Relaxed structures: amorphous Al50Si50 oxynitride with 12% N

A learned potential made each cell by melting and quenching, and DFT then relaxed it at 0 K.

A cell of the glass, with its volume free (Al18N8O53Si19), relaxed in r2SCAN+rVV10:
98
Lattice="10.5836 0 0 0 10.5836 0 0 0 10.5836" pbc="T T T"
O 7.477 7.424 0.027
O 0.947 10.163 0.047
Al 5.31 5.707 0.23
N 10.245 2.137 0.347
Al 9.878 9.602 0.277
N 3.49 5.59 0.555
O 5.817 9.771 0.649
O 2.593 1.878 0.937
Al 2.946 7.294 0.899
Al 6.37 0.725 1.089
O 1.309 7.605 1.196
O 8.272 4.086 1.289
O 9.496 6.665 1.462
O 7.882 1.291 1.634
O 6.147 5.815 1.727
Al 9.233 2.304 1.933
O 3.858 8.103 2.123
O 9.998 9.143 2.131
Si 0.066 7.535 2.157
Si 7.236 4.879 2.379
Si 2.695 2.483 2.52
O 4.149 3.183 2.564
O 5.558 1.004 2.772
O 1.492 3.42 2.98
O 6.619 3.539 3.029
O 10.348 1.299 3.073
O 6.26 8.682 3.214
Si 5.41 2.551 3.378
Si 4.754 8.159 3.444
O 2.72 1.208 3.483
O 8.085 5.666 3.497
Al 10.397 10.226 3.544
O 0.418 7.031 3.613
O 9.368 3.455 3.718
Al 6.087 10.261 3.933
Al 0.353 2.69 4.088
O 1.286 9.558 4.25
O 4.501 6.84 4.37
Al 2.761 10.459 4.505
O 7.419 0.492 4.64
Si 8.752 4.712 4.633
N 4.339 9.522 4.632
O 5.342 2.518 4.97
Si 0.599 6.556 5.147
O 10.082 5.374 5.325
O 9.81 10.35 5.299
O 2.149 6.118 5.433
O 7.572 4.417 5.683
Si 3.746 6.362 5.724
Si 8.457 0.605 5.828
O 0.659 2.455 5.778
Al 5.994 3.801 5.965
O 4.496 4.925 6.088
O 0.219 7.849 6.053
O 6.363 8.869 6.112
Al 0.72 9.576 6.08
O 2.145 0.142 6.229
O 8.813 2.117 6.271
Si 4.765 9.139 6.309
N 3.999 7.684 6.92
O 3.196 2.448 7.012
Si 10.217 2.52 7.024
O 4.424 10.51 7.156
O 8.036 10.507 7.207
Si 3.101 0.908 7.377
Si 7.377 9.039 7.415
O 8.526 7.943 7.508
O 5.63 3.321 7.648
Al 3.901 3.941 7.605
O 10.246 3.967 7.704
Al 10.212 7.868 7.921
O 0.727 9.31 7.907
O 0.493 6.406 8.187
O 10.335 1.492 8.318
N 3.294 5.54 8.372
Si 3.82 7.127 8.566
O 6.341 9.165 8.596
Si 0.01 5.048 8.841
N 2.655 0.707 9.064
Al 6.259 2.861 9.193
Al 1.866 9.571 9.238
N 8.043 2.706 9.386
O 3.603 3.374 9.479
O 5.134 7.124 9.649
O 2.871 8.124 9.572
Si 9.263 1.564 9.659
N 9.129 5.399 9.694
O 1.199 4.488 9.832
Si 2.796 4.814 9.843
O 9.877 8.09 9.881
O 8.803 0.023 9.957
O 6.424 4.503 10.019
Al 3.757 1.756 10.153
Si 8.093 4.175 10.219
Al 6.233 8.53 10.163
O 5.49 1.75 10.379
Al 1.198 1.342 10.484
Si 8.955 6.884 10.527

A cell of the glass, with its volume free (Al19N7O54Si18), relaxed in r2SCAN+rVV10:
98
Lattice="10.6475 0 0 0 10.6475 0 0 0 10.6475" pbc="T T T"
Si 9.038 6.631 0.027
O 6.266 10.395 0.144
Si 4.607 3.191 0.156
O 4.892 4.733 0.227
Si 1.476 6.481 0.187
O 0.282 9.549 0.477
O 5.085 7.417 0.602
O 8.857 2.483 0.74
O 8.901 5.325 0.919
Al 2.552 1.679 1.022
O 9.014 7.875 1.063
Si 9.709 9.27 1.476
O 4.312 2.512 1.646
Si 6.898 10.255 1.613
N 8.565 10.415 1.661
N 1.215 6.333 1.843
O 3.018 0.323 2.007
Al 8.496 1.533 2.097
O 1.586 2.716 2.102
Si 5.669 7.451 2.085
O 6.707 1.209 2.235
O 6.24 8.977 2.337
O 6.742 6.341 2.403
Al 1.616 4.541 2.497
Al 8.203 5.504 2.54
O 10.525 8.949 2.846
Al 5.237 1.812 3.023
Al 0.236 7.239 3.14
O 4.459 7.169 3.231
O 3.127 4.74 3.369
O 0.225 4.035 3.517
O 9.453 6.335 3.541
Si 2.817 0.29 3.591
O 4.845 0.205 3.739
O 1.102 0.562 3.695
O 9.328 1.639 3.701
Al 0.559 2.28 3.685
O 8.148 4.227 3.784
Si 3.951 5.778 4.285
O 2.615 9.49 4.332
O 5.86 2.662 4.443
Al 0.544 9.623 4.406
O 3.123 1.599 4.547
O 7.376 10.502 4.533
Al 9.776 4.937 4.579
Al 3.855 8.256 4.612
O 0.629 7.874 4.813
Si 8.732 0.635 4.989
Si 5.812 10.31 4.989
N 5.184 5.14 5.229
O 5.376 8.775 5.24
Al 7.688 3.434 5.301
N 3.132 6.803 5.321
O 9.92 10.32 5.395
O 1.066 2.614 5.586
Si 5.197 3.525 5.705
O 0.505 5.385 5.744
Al 1.482 6.781 5.869
O 8.188 1.766 6.029
Si 2.59 2.084 6.016
O 9.268 3.981 6.008
O 5.451 0.311 6.41
O 3.749 3.155 6.356
Al 0.275 3.88 6.65
N 6.487 3.636 6.837
Al 5.689 5.627 6.99
O 7.163 6.483 7.048
O 2.454 1.118 7.285
O 1.595 7.137 7.624
Al 5.217 9.656 7.607
Al 7.642 2.403 7.69
O 9.262 7.938 7.667
O 3.679 8.805 7.764
O 1.355 3.875 8.007
Si 7.719 7.598 8.045
O 6.65 8.811 8.136
N 4.406 6.203 8.301
Si 3.168 7.371 8.263
Al 0.146 7.902 8.385
O 7.231 0.966 8.56
O 0.777 9.471 8.593
O 8.953 3.059 8.677
O 4.698 0.313 8.909
Al 3.114 1.082 8.876
Si 1.739 3.668 9.548
O 7.931 6.862 9.545
Si 6.088 0.846 9.635
O 10.009 0.837 9.614
Si 0.563 10.444 9.818
Si 9.632 2.39 9.98
N 3.145 2.691 9.968
O 0 6.826 9.956
O 2.652 7.328 9.958
Al 4.586 6.24 10.121
O 1.98 0.551 10.164
O 5.834 2.354 10.183
O 0.45 3.037 10.268
O 2.022 5.009 10.398

A cell of the glass, with its volume free (Al20N8O56Si19), relaxed in r2SCAN+rVV10:
103
Lattice="10.6717 0 0 0 10.6717 0 0 0 10.6717" pbc="T T T"
O 10.29 7.353 0.026
O 0.928 9.697 0.12
O 2.896 0.928 0.199
Si 3.757 2.305 0.171
O 7.367 2.987 0.157
O 2.701 6.093 0.307
Si 2.549 10.052 0.302
O 2.715 3.483 0.554
Si 1.79 4.846 0.662
Al 7.835 10.452 0.947
Si 10.479 8.628 0.988
O 9.053 9.314 1.238
O 4.988 7.142 1.315
N 4.909 2.232 1.429
O 9.746 3.363 1.404
Si 4.96 8.838 1.437
O 6.075 10.222 1.386
O 3.353 9.319 1.464
Al 8.08 2.954 1.868
Si 5.782 0.987 2.201
N 7.593 1.234 2.217
O 1.103 5.042 2.243
O 0.505 8.416 2.395
O 3.752 4.886 2.643
Al 3.927 3.136 2.749
Al 10.082 4.493 2.886
O 8.152 4.309 2.956
Al 4.846 6.327 2.967
O 2.339 2.454 3.084
O 5.342 8.635 3.065
O 7.529 7.376 3.328
O 9.975 0.208 3.432
O 5.035 0.551 3.51
Si 8.426 0.574 3.649
Al 2.318 5.62 3.587
O 3.454 7.023 3.755
Al 0.275 9.468 3.778
Al 7.7 5.737 3.927
O 9.623 5.995 3.875
O 7.574 9.926 3.947
Si 6.694 8.589 3.989
O 10.632 3.381 4.228
O 4.749 2.931 4.303
N 5.844 5.517 4.314
Si 1.588 2.91 4.405
N 1.952 9.763 4.438
O 1.283 6.863 4.52
O 8.351 1.772 4.682
Al 2.619 8.129 4.816
Si 10.402 6.986 4.966
Al 4.827 1.317 5.054
N 2.367 4.325 5.086
O 1.175 1.609 5.329
N 10.045 8.597 5.291
Al 4.591 4.346 5.372
O 6.189 8.282 5.504
Al 9.628 2.485 5.562
Si 2.068 0.216 5.651
Al 6.105 6.587 5.794
O 6.171 0.646 5.888
O 7.847 6.087 5.943
O 3.5 0.778 6.038
O 10.491 5.824 6.235
O 8.836 3.759 6.457
O 3.122 7.905 6.474
Al 1.365 4.775 6.629
O 4.735 5.813 6.618
Al 10.09 9.872 6.629
O 4.9 3.201 6.755
Si 8.984 5.296 6.816
O 9.811 1.214 6.94
O 1.217 10.227 6.964
Si 6.365 0.021 7.288
O 0.631 3.36 7.349
Si 3.538 6.667 7.42
O 7.829 9.958 7.437
O 2.343 5.646 7.713
O 5.185 9.829 7.966
Si 10.621 2.129 8.109
O 6.479 1.497 8.239
Si 5.454 2.857 8.172
O 9.107 5.789 8.312
O 10.067 9.45 8.41
O 6.671 3.899 8.643
N 4.27 7.233 8.833
Al 1.075 10.158 8.782
Si 8.462 9.581 8.937
O 0.838 1.195 9.031
Si 4.401 8.887 9.017
O 9.399 2.765 9.132
O 2.827 9.581 9.329
Al 7.842 1.883 9.396
O 4.388 2.574 9.353
O 7.956 8.135 9.402
Al 8.983 6.779 9.724
N 8.155 0.223 9.919
Si 6.862 4.452 10.175
O 0.584 4.69 10.282
Al 9.737 3.99 10.429
O 5.117 9.02 10.428
O 8.282 5.241 10.52
Al 4.329 6.376 10.495
O 5.511 5.074 10.633

A cell of the glass, with its volume free (Al18N8O53Si19), relaxed in r2SCAN+rVV10:
98
Lattice="10.4308 0 0 0 10.4308 0 0 0 10.4308" pbc="T T T"
Si 1.94 4.641 0.011
O 1.313 3.158 0.116
Si 8.666 8.4 0.258
Si 0.586 1.831 0.727
O 5.233 3.037 0.725
Al 7.534 5.527 0.73
N 1.616 0.474 0.904
O 4.776 8.011 0.876
O 10.165 8.561 0.909
Al 8.464 2.305 1.191
Al 0.408 6.878 1.224
O 1.977 7.735 1.227
O 2.713 5.116 1.36
O 7.524 8.763 1.353
O 7.8 3.991 1.632
Al 6.294 10.326 1.626
Si 3.469 8.035 1.848
Al 1.095 9.319 1.974
O 4.787 0.922 2.053
O 10.157 2.322 2.062
N 7.629 0.996 2.169
O 6.769 6.209 2.151
Al 2.903 0.781 2.348
Si 4.799 2.63 2.259
O 3.02 9.433 2.535
N 3.113 2.6 2.598
O 4.946 4.497 2.642
O 10.107 6.199 2.643
Si 3.571 5.344 2.716
Al 7.071 7.807 2.761
O 3.836 6.913 2.957
Al 6.717 4.592 3.083
O 5.981 9.152 3.24
O 1.298 0.755 3.522
O 6.084 2.719 3.477
N 0.478 8.564 3.584
Si 7.373 1.653 3.66
Si 9.826 7.284 3.828
Al 10.265 1.955 3.886
O 8.309 7.826 3.922
Si 2.439 3.227 3.99
O 2.798 4.826 4.043
O 8.593 2.531 4.183
O 0.836 3.424 4.39
O 7.188 5.277 4.597
O 4.439 0.178 4.667
Al 0.75 9.925 4.731
Si 5.807 9.752 4.757
O 7.057 0.489 4.926
O 9.854 0.585 5.192
O 3.063 2.366 5.19
N 9.773 6.315 5.465
Si 3.487 0.94 5.707
Al 0.817 4.849 5.758
O 2.131 0.02 5.899
Si 8.116 5.453 5.869
O 5.802 8.673 5.93
Al 8.485 0.492 6.312
O 0.678 8.64 6.273
O 8.414 3.966 6.434
O 2.12 5.673 6.533
Si 9.869 7.632 6.7
O 8.664 8.769 6.747
O 0.466 3.685 6.99
O 4.25 1.042 7.1
Al 4.755 7.756 7.084
O 3.2 8.438 7.07
Si 1.913 9.316 7.145
O 7.565 6.257 7.182
O 3.372 3.51 7.347
N 4.695 5.956 7.395
Si 9.449 3.377 7.545
O 9.145 1.759 7.626
Si 3.25 5.122 7.552
O 7.321 0.266 7.675
Al 7.39 8.975 8.018
Si 4.039 2.296 8.135
O 10.266 6.96 8.073
Al 6.218 6.071 8.346
O 1.361 10.075 8.418
O 5.521 2.845 8.496
N 5.931 8.009 8.662
O 9.213 4.189 8.929
Al 8.363 0.94 9.087
O 2.777 5.086 9.166
Al 9.712 5.822 9.227
O 3.234 1.713 9.367
O 8.498 9.458 9.44
O 3.584 9.329 9.576
Al 2.464 0.191 9.675
O 6.515 4.896 9.763
Si 6.167 3.235 9.889
Si 5.075 8.897 9.909
O 7.462 2.257 10.024
O 9.649 1.443 10.323
N 8.578 6.742 10.326
O 5.955 10.175 10.339
O 0.614 5.641 10.424
